Relaxed structures from a DFT study of Al on Ga's site next to Si on Ga's site in InGaZnO4 (P2/m); Ga and Zn ordered in rows

They can include metastable forms, forms that only their symmetry keeps from distorting, and reference structures, such as a clean host or a free molecule. Many lattices were held, and may come from another functional. Learned potentials proposed many of the starting structures, and made any amorphous part.

A supercell with the defect (1 Al, 22 Ga, 24 In, 96 O, 1 Si and 24 Zn atoms, charge +1), relaxed in r2SCAN:
168
Lattice="-6.6269 -7.6318 8.5523 -6.6422 7.5823 -8.6074 -3.3892 -9.5682 -8.6349" pbc="T T T"
O -9.963 -1.796 -14.964
Ga -8.369 -2.857 -14.757
O -13.333 -5.794 -12.846
O -6.707 -5.774 -12.808
O -8.361 -2.885 -12.814
O -10.01 -5.78 -12.695
O -11.642 -2.916 -12.692
O -10.05 -0.092 -12.718
O -8.309 2.817 -12.611
In -11.678 -4.839 -11.684
In -8.358 -4.822 -11.701
In -10.014 -1.984 -11.613
In -6.688 -1.962 -11.63
In -8.338 0.892 -11.617
O -11.73 -6.775 -10.683
O -6.717 -3.89 -10.658
O -8.36 -6.729 -10.553
O -8.363 -1.031 -10.625
O -10.007 -3.895 -10.547
Zn -11.705 -6.731 -8.704
Zn -4.987 -6.746 -8.689
Zn -6.684 -3.885 -8.671
Ga -13.402 -9.574 -8.644
Ga -6.712 -9.577 -8.614
Ga -8.364 -6.736 -8.61
Ga -10.015 -3.884 -8.598
Zn -8.329 -1.022 -8.645
Ga -5.013 -1.024 -8.566
Ga -6.667 1.856 -8.557
O -13.63 -7.586 -8.526
O -6.719 -7.688 -8.413
O -8.399 -4.851 -8.395
O -10.054 -2.003 -8.408
O -6.705 3.749 -8.373
O -9.992 -7.646 -8.327
O -11.624 -4.807 -8.323
O -4.986 -4.824 -8.287
O -6.623 -1.954 -8.279
O -8.279 0.924 -8.271
O -13.382 -9.541 -6.56
O -6.731 -9.586 -6.467
O -8.381 -6.762 -6.473
O -10.048 -3.906 -6.456
O -3.337 -3.922 -6.506
O -11.698 -1.057 -6.468
O -9.973 -9.549 -6.384
O -4.841 -6.754 -6.367
O -11.658 -6.723 -6.417
O -13.304 -3.892 -6.407
O -5.027 -1.034 -6.439
O -6.684 1.852 -6.436
O -8.331 4.734 -6.436
O -6.584 -3.858 -6.332
O -8.261 -0.986 -6.347
O -9.91 1.892 -6.326
O -4.933 4.815 -6.301
Ga -8.344 -10.504 -6.185
Ga -10.007 -7.667 -6.171
O -15.119 -6.829 -6.244
Ga -11.659 -4.829 -6.163
Ga -4.965 -4.844 -6.152
Ga -8.289 0.908 -6.153
Zn -11.697 -10.505 -6.104
Zn -5.008 -10.473 -6.072
Zn -6.646 -7.649 -6.081
Zn -8.323 -4.818 -6.088
Zn -9.98 -1.965 -6.069
Ga -6.64 -1.963 -6.141
Zn -3.328 -1.975 -6.055
Zn -13.38 -7.641 -6.025
Zn -4.985 0.911 -6.049
Zn -6.63 3.796 -6.044
Al -3.341 -7.637 -5.906
O -8.352 -10.491 -4.238
O -10.013 -7.66 -4.232
O -11.658 -4.825 -4.225
O -4.981 -4.822 -4.21
O -13.295 -1.982 -4.23
O -6.656 -1.947 -4.201
O -8.279 0.897 -4.21
O -9.992 -13.383 -4.138
O -11.647 -10.524 -4.118
O -13.282 -7.675 -4.061
O -6.643 -7.631 -4.097
O -8.305 -4.789 -4.104
O -9.953 -1.923 -4.088
O -3.32 -1.942 -4.074
O -11.602 0.921 -4.115
O -4.966 0.935 -4.068
In -8.348 -12.397 -3.194
In -9.926 1.85 -3.166
In -11.669 -12.449 -3.12
In -10.005 -9.571 -3.093
In -6.682 -9.556 -3.087
In -11.645 -6.721 -3.061
In -8.335 -6.707 -3.1
In -13.293 -3.867 -3.061
In -9.98 -3.854 -3.094
In -6.657 -3.849 -3.096
In -11.634 -0.999 -3.094
In -8.305 -0.995 -3.058
In -4.99 -0.985 -3.069
In -1.683 -0.976 -3.055
In -5.029 -6.698 -3.006
In -3.344 -3.837 -3.024
In -6.632 1.873 -3.047
In -3.33 1.885 -3.046
O -11.679 -14.378 -2.124
O -6.737 -11.497 -2.08
O -8.359 -8.622 -2.086
O -9.998 -5.765 -2.076
O -11.645 -2.908 -2.076
O -5.027 -2.903 -2.053
O -6.662 -0.047 -2.051
O -8.331 -14.324 -2.017
O -9.974 -11.514 -1.972
O -11.636 -8.642 -1.955
O -3.376 -5.751 -2.015
O -8.313 -2.895 -1.951
O -5.045 -8.618 -1.915
O -13.292 -5.77 -1.944
O -6.679 -5.737 -1.939
O -1.68 -2.851 -1.897
O -9.976 0.004 -1.943
O -3.327 -0.023 -1.923
Si -8.371 -14.348 -0.347
Zn -10.013 -17.141 -0.14
Zn -6.692 -11.51 -0.099
Zn -8.339 -8.622 -0.102
Zn -9.984 -5.75 -0.093
Zn -11.634 -2.889 -0.095
Zn -5 -2.869 -0.076
Zn -6.651 -0.021 -0.07
O -9.745 -15.142 0.034
Ga -9.999 -11.547 -0.034
Ga -5.041 -8.624 0.023
Ga -6.682 -5.743 0.005
Zn -3.343 -5.733 -0.039
Ga -8.331 -2.874 -0.009
Ga -1.672 -2.846 0.042
O -8.393 -12.739 0.078
O -10.024 -9.654 0.159
O -11.679 -6.765 0.176
O -5.066 -6.726 0.209
O -6.712 -3.853 0.211
O -8.386 -0.977 0.172
O -1.684 -0.946 0.235
O -6.65 -9.574 0.297
O -8.282 -6.686 0.295
O -9.933 -3.81 0.296
O -3.286 -3.781 0.336
O -11.605 -0.948 0.299
O -4.934 -0.934 0.32
O -8.349 -2.871 2.138
O -8.27 -8.584 2.235
O -6.699 -5.758 2.153
O -9.917 -5.704 2.232
O -4.923 -2.825 2.288
Ga -6.667 -9.573 2.435
Ga -8.31 -6.695 2.421
Ga -9.949 -3.815 2.434
Ga -3.298 -3.791 2.446
Zn -4.988 -6.69 2.5
Zn -6.646 -3.811 2.503
Zn -8.32 -12.5 2.583
O -8.324 -6.71 4.363
In -6.666 -5.75 5.437
O -6.664 -7.631 6.507
